Relaxed structures from a DFT study of Mo(NH2)F4 adsorbed on Mo/N-terminated β-Mo2N(001)

They can include metastable forms and reference structures, such as a clean host or a free molecule. Learned potentials proposed many of the starting structures, and made any amorphous part.

A slab (F4H2Mo73N37, net moment 1 μB), relaxed in rev-vdW-DF2 with the first 72 atoms held:
116
Lattice="12.0037 0 0 -3.0009 9.0027 0 0 0 27.5" pbc="T T F"
Mo 1.511 1.5 6
Mo 7.512 1.5 6
Mo -1.49 4.501 6
Mo 4.511 4.501 6
Mo 1.51 7.502 6
Mo 7.512 7.502 6
N 0.01 0 6.094
N 6.012 0 6.094
N 3.011 3.001 6.094
N 9.013 3.001 6.094
N 0.01 6.002 6.094
N 6.012 6.002 6.094
Mo 4.511 1.5 6.189
Mo 10.513 1.5 6.189
Mo 1.511 4.501 6.189
Mo 7.512 4.501 6.189
Mo -1.49 7.502 6.189
Mo 4.511 7.502 6.189
Mo 3.011 0 7.997
Mo 9.013 0 7.997
Mo 0.01 3.001 7.997
Mo 6.012 3.001 7.997
Mo 3.011 6.002 7.997
Mo 9.013 6.002 7.997
N 1.511 1.5 8.091
N 7.512 1.5 8.091
N -1.49 4.501 8.091
N 4.511 4.501 8.091
N 1.51 7.502 8.091
N 7.512 7.502 8.091
Mo 0.01 0 8.185
Mo 6.012 0 8.185
Mo 3.011 3.001 8.185
Mo 9.013 3.001 8.185
Mo 0.01 6.002 8.185
Mo 6.012 6.002 8.185
Mo 4.511 1.5 9.993
Mo 10.513 1.5 9.993
Mo 1.511 4.501 9.993
Mo 7.512 4.501 9.993
Mo -1.49 7.502 9.993
Mo 4.511 7.502 9.993
N 3.011 0 10.088
N 9.013 0 10.088
N 0.01 3.001 10.088
N 6.012 3.001 10.088
N 3.011 6.002 10.088
N 9.013 6.002 10.088
Mo 1.511 1.5 10.182
Mo 7.512 1.5 10.182
Mo -1.49 4.501 10.182
Mo 4.511 4.501 10.182
Mo 1.51 7.502 10.182
Mo 7.512 7.502 10.182
Mo 0.01 0 11.99
Mo 6.012 0 11.99
Mo 3.011 3.001 11.99
Mo 9.013 3.001 11.99
Mo 0.01 6.002 11.99
Mo 6.012 6.002 11.99
N 4.511 1.5 12.084
N 10.513 1.5 12.084
N 1.511 4.501 12.084
N 7.512 4.501 12.084
N -1.49 7.502 12.084
N 4.511 7.502 12.084
Mo 3.011 0 12.178
Mo 9.013 0 12.178
Mo 0.01 3.001 12.178
Mo 6.012 3.001 12.178
Mo 3.011 6.002 12.178
Mo 9.013 6.002 12.178
N 9.009 3.005 14.037
N 0.02 5.985 14.05
N 6.001 6.015 14.049
N -2.986 8.999 14.037
N 6.011 0.001 14.053
Mo 1.503 1.476 14.147
Mo 7.522 1.519 14.135
N 3.01 2.998 14.055
Mo 10.495 4.486 14.149
Mo 7.528 7.517 14.135
Mo 4.502 4.509 14.155
Mo 1.521 7.495 14.154
Mo 4.508 1.498 14.258
Mo 10.5 1.488 14.262
Mo 1.547 4.528 14.254
Mo 7.51 4.521 14.256
Mo -1.488 7.483 14.254
Mo 4.481 7.481 14.257
Mo 3.023 0.007 15.972
Mo 9.025 0.02 16.048
Mo 3.059 3.016 16.046
Mo 6.001 2.992 15.964
Mo 3.008 5.998 15.97
Mo 6.012 5.956 16.037
Mo 9.012 6.004 15.967
Mo 0.015 6.053 16.038
Mo 2.965 8.994 16.045
Mo 11.959 0.056 16.117
Mo -0.006 2.978 16.073
Mo 9.076 2.955 16.117
N 7.454 1.515 16.245
N 1.578 1.488 16.263
N -1.486 4.561 16.27
N 7.51 7.455 16.25
N 4.509 4.513 16.354
N 1.52 7.493 16.354
Mo 10.496 1.483 18.03
F 9.015 0.013 18.121
F 11.955 0.046 18.201
N -0.041 2.941 18.203
F 9.068 2.951 18.201
H 0.809 2.616 18.675
H -0.364 3.793 18.674
F 10.434 1.421 19.946

A slab (F4H2Mo73N37, net moment 0.9 μB), relaxed in rev-vdW-DF2 with the first 72 atoms held:
116
Lattice="12.0037 0 0 -3.0009 9.0027 0 0 0 27.5" pbc="T T F"
Mo 1.511 1.5 6
Mo 7.512 1.5 6
Mo -1.49 4.501 6
Mo 4.511 4.501 6
Mo 1.51 7.502 6
Mo 7.512 7.502 6
N 0.01 0 6.094
N 6.012 0 6.094
N 3.011 3.001 6.094
N 9.013 3.001 6.094
N 0.01 6.002 6.094
N 6.012 6.002 6.094
Mo 4.511 1.5 6.189
Mo 10.513 1.5 6.189
Mo 1.511 4.501 6.189
Mo 7.512 4.501 6.189
Mo -1.49 7.502 6.189
Mo 4.511 7.502 6.189
Mo 3.011 0 7.997
Mo 9.013 0 7.997
Mo 0.01 3.001 7.997
Mo 6.012 3.001 7.997
Mo 3.011 6.002 7.997
Mo 9.013 6.002 7.997
N 1.511 1.5 8.091
N 7.512 1.5 8.091
N -1.49 4.501 8.091
N 4.511 4.501 8.091
N 1.51 7.502 8.091
N 7.512 7.502 8.091
Mo 0.01 0 8.185
Mo 6.012 0 8.185
Mo 3.011 3.001 8.185
Mo 9.013 3.001 8.185
Mo 0.01 6.002 8.185
Mo 6.012 6.002 8.185
Mo 4.511 1.5 9.993
Mo 10.513 1.5 9.993
Mo 1.511 4.501 9.993
Mo 7.512 4.501 9.993
Mo -1.49 7.502 9.993
Mo 4.511 7.502 9.993
N 3.011 0 10.088
N 9.013 0 10.088
N 0.01 3.001 10.088
N 6.012 3.001 10.088
N 3.011 6.002 10.088
N 9.013 6.002 10.088
Mo 1.511 1.5 10.182
Mo 7.512 1.5 10.182
Mo -1.49 4.501 10.182
Mo 4.511 4.501 10.182
Mo 1.51 7.502 10.182
Mo 7.512 7.502 10.182
Mo 0.01 0 11.99
Mo 6.012 0 11.99
Mo 3.011 3.001 11.99
Mo 9.013 3.001 11.99
Mo 0.01 6.002 11.99
Mo 6.012 6.002 11.99
N 4.511 1.5 12.084
N 10.513 1.5 12.084
N 1.511 4.501 12.084
N 7.512 4.501 12.084
N -1.49 7.502 12.084
N 4.511 7.502 12.084
Mo 3.011 0 12.178
Mo 9.013 0 12.178
Mo 0.01 3.001 12.178
Mo 6.012 3.001 12.178
Mo 3.011 6.002 12.178
Mo 9.013 6.002 12.178
N 3.013 3 14.023
N 0.007 6.008 14.033
N 3.023 8.989 14.049
N 0 0.017 14.052
N 9.014 3.003 14.055
Mo -1.479 4.522 14.144
N 6.011 5.999 14.055
Mo 1.5 7.485 14.137
Mo 1.527 1.526 14.154
Mo 7.525 1.488 14.155
Mo 4.491 4.481 14.153
Mo 7.503 7.51 14.157
Mo 4.512 1.484 14.255
Mo 10.482 1.476 14.256
Mo 1.51 4.502 14.265
Mo 7.513 4.503 14.259
Mo -1.496 7.52 14.255
Mo 4.543 7.524 14.255
Mo 6.011 0.047 16.038
Mo 9.014 -0.001 15.971
Mo 6.031 3.006 15.965
Mo 8.969 2.991 16.047
Mo 6.051 6.012 16.049
Mo 8.999 5.995 15.968
Mo 0.012 8.998 15.96
Mo 9.01 8.958 16.041
Mo 0.035 3.032 16.057
Mo 2.965 3.04 16.148
Mo 0.048 5.962 16.118
Mo 2.985 5.971 16.056
N 1.507 1.444 16.272
N 4.576 4.488 16.266
N 10.451 4.51 16.255
N 1.516 7.55 16.252
N 7.52 1.488 16.353
N 7.506 7.511 16.353
Mo 1.497 4.516 18.035
F 0.064 3.066 18.158
F 2.956 5.941 18.157
F 0.026 6.004 18.179
N 2.961 3.041 18.264
H 2.613 2.213 18.76
H 3.791 3.381 18.762
F 1.441 4.574 19.952
